Relaxed surfaces of Pt4GaAg4 (P-3m1)

Miller indices refer to the conventional cell with roughly a = 5.7 Å, c = 10.8 Å. A slab's termination, or an adsorbate's site, needn't be the most stable one. Unless it was free, the lattice is the bulk crystal's, which may come from another functional.

A (0001) slab (8 Ag, 2 Ga and 8 Pt atoms), relaxed in RPBE with the first 10 atoms held:
18
Lattice="5.743 0 0 -2.8715 4.9735 0 0 0 23.2216" pbc="T T F"
Ag 0 0 5.865
Pt 2.871 0.001 5.974
Pt 1.437 2.486 5.974
Pt 4.306 2.486 5.974
Ga 2.871 1.658 7.903
Ga 0 3.316 7.896
Ag 0 0 9.726
Pt -1.432 2.489 9.873
Pt 1.432 2.489 9.873
Pt 0 4.969 9.873
Pt 0 3.316 12.199
Ag 1.433 0.827 12.27
Ag 4.31 0.827 12.27
Ag 2.871 3.319 12.27
Pt 2.871 1.658 14.594
Ag 0 1.668 14.699
Ag -1.427 4.139 14.699
Ag 1.427 4.139 14.699

A (0001) slab with O added as an adsorbate (8 Ag, 2 Ga, 1 O and 8 Pt atoms), relaxed in RPBE with the first 12 atoms held:
19
Lattice="5.743 0 0 -2.8715 4.9735 0 0 0 23.2216" pbc="T T F"
Ag 0 1.669 6.006
Ag -1.426 4.139 6.006
Ag 1.426 4.139 6.006
Pt 2.871 1.658 6.09
Ag 1.445 0.834 8.424
Ag 4.298 0.834 8.424
Ag 2.871 3.305 8.424
Pt 0 3.316 8.537
Pt -1.432 2.489 10.849
Pt 1.432 2.489 10.849
Pt 0 4.969 10.849
Ag 0 0 10.996
Ga 2.871 1.658 12.767
Ga 0 3.316 12.816
Ag 5.741 0.001 14.73
Pt 2.869 0.086 14.82
Pt 1.508 2.445 14.819
Pt 4.232 2.446 14.82
O -0.002 3.317 15.908

A (0001) slab with O added as an adsorbate (8 Ag, 2 Ga, 1 O and 8 Pt atoms), relaxed in RPBE with the first 10 atoms held:
19
Lattice="5.743 0 0 -2.8715 4.9735 0 0 0 23.2216" pbc="T T F"
Ag 0 0 5.865
Pt 2.871 0.001 5.974
Pt 1.437 2.486 5.974
Pt 4.306 2.486 5.974
Ga 2.871 1.658 7.903
Ga 0 3.316 7.896
Ag 0 0 9.726
Pt -1.432 2.489 9.873
Pt 1.432 2.489 9.873
Pt 0 4.969 9.873
Pt 0 3.282 12.178
Ag 1.445 0.799 12.273
Ag 4.298 0.799 12.273
Ag 2.871 3.291 12.308
Ag 0 1.673 14.616
Pt 2.871 1.725 14.715
Ag -1.464 4.101 14.739
Ag 1.464 4.101 14.739
O 2.871 0.294 16.001

A (0001) slab with O added as an adsorbate (8 Ag, 2 Ga, 1 O and 8 Pt atoms), relaxed in RPBE with the first 10 atoms held:
19
Lattice="5.743 0 0 -2.8715 4.9735 0 0 0 23.2216" pbc="T T F"
Ag 0 0 5.865
Pt 2.871 0.001 5.974
Pt 1.437 2.486 5.974
Pt 4.306 2.486 5.974
Ga 2.871 1.658 7.903
Ga 0 3.316 7.896
Ag 0 0 9.726
Pt -1.432 2.489 9.873
Pt 1.432 2.489 9.873
Pt 0 4.969 9.873
Pt -0.024 3.302 12.193
Ag 1.437 0.829 12.285
Ag 4.305 0.832 12.262
Ag 2.873 3.312 12.262
Ag 1.423 4.137 14.619
Ag -0.04 1.678 14.733
Pt 2.946 1.701 14.701
Ag -1.438 4.1 14.733
O 1.72 0.993 15.998

A (0001) slab with OH added as an adsorbate (8 Ag, 2 Ga, 1 H, 1 O and 8 Pt atoms), relaxed in RPBE with the first 10 atoms held:
20
Lattice="5.743 0 0 -2.8715 4.9735 0 0 0 23.2216" pbc="T T F"
Ag 0 0 5.865
Pt 2.871 0.001 5.974
Pt 1.437 2.486 5.974
Pt 4.306 2.486 5.974
Ga 2.871 1.658 7.903
Ga 0 3.316 7.896
Ag 0 0 9.726
Pt -1.432 2.489 9.873
Pt 1.432 2.489 9.873
Pt 0 4.969 9.873
Pt 0.002 3.317 12.181
Ag 1.452 0.838 12.287
Ag 4.299 0.836 12.279
Ag 2.873 3.301 12.289
Ag -0.008 1.687 14.651
Ag 1.411 4.149 14.654
Ag -1.435 4.153 14.666
Pt 2.852 1.677 14.755
O 3.104 1.582 16.755
H 2.278 1.897 17.166

A (0001) slab with OH added as an adsorbate (8 Ag, 2 Ga, 1 H, 1 O and 8 Pt atoms), relaxed in RPBE with the first 12 atoms held:
20
Lattice="5.743 0 0 -2.8715 4.9735 0 0 0 23.2216" pbc="T T F"
Ag 0 1.669 6.006
Ag -1.426 4.139 6.006
Ag 1.426 4.139 6.006
Pt 2.871 1.658 6.09
Ag 1.445 0.834 8.424
Ag 4.298 0.834 8.424
Ag 2.871 3.305 8.424
Pt 0 3.316 8.537
Pt -1.432 2.489 10.849
Pt 1.432 2.489 10.849
Pt 0 4.969 10.849
Ag 0 0 10.996
Ga 2.823 1.686 12.826
Ga 0.057 3.285 12.831
Ag 0.01 0.012 14.725
Pt 2.878 0.008 14.71
Pt -1.432 2.493 14.708
Pt 1.443 2.5 14.844
O 1.524 2.633 16.892
H 1.016 1.894 17.274
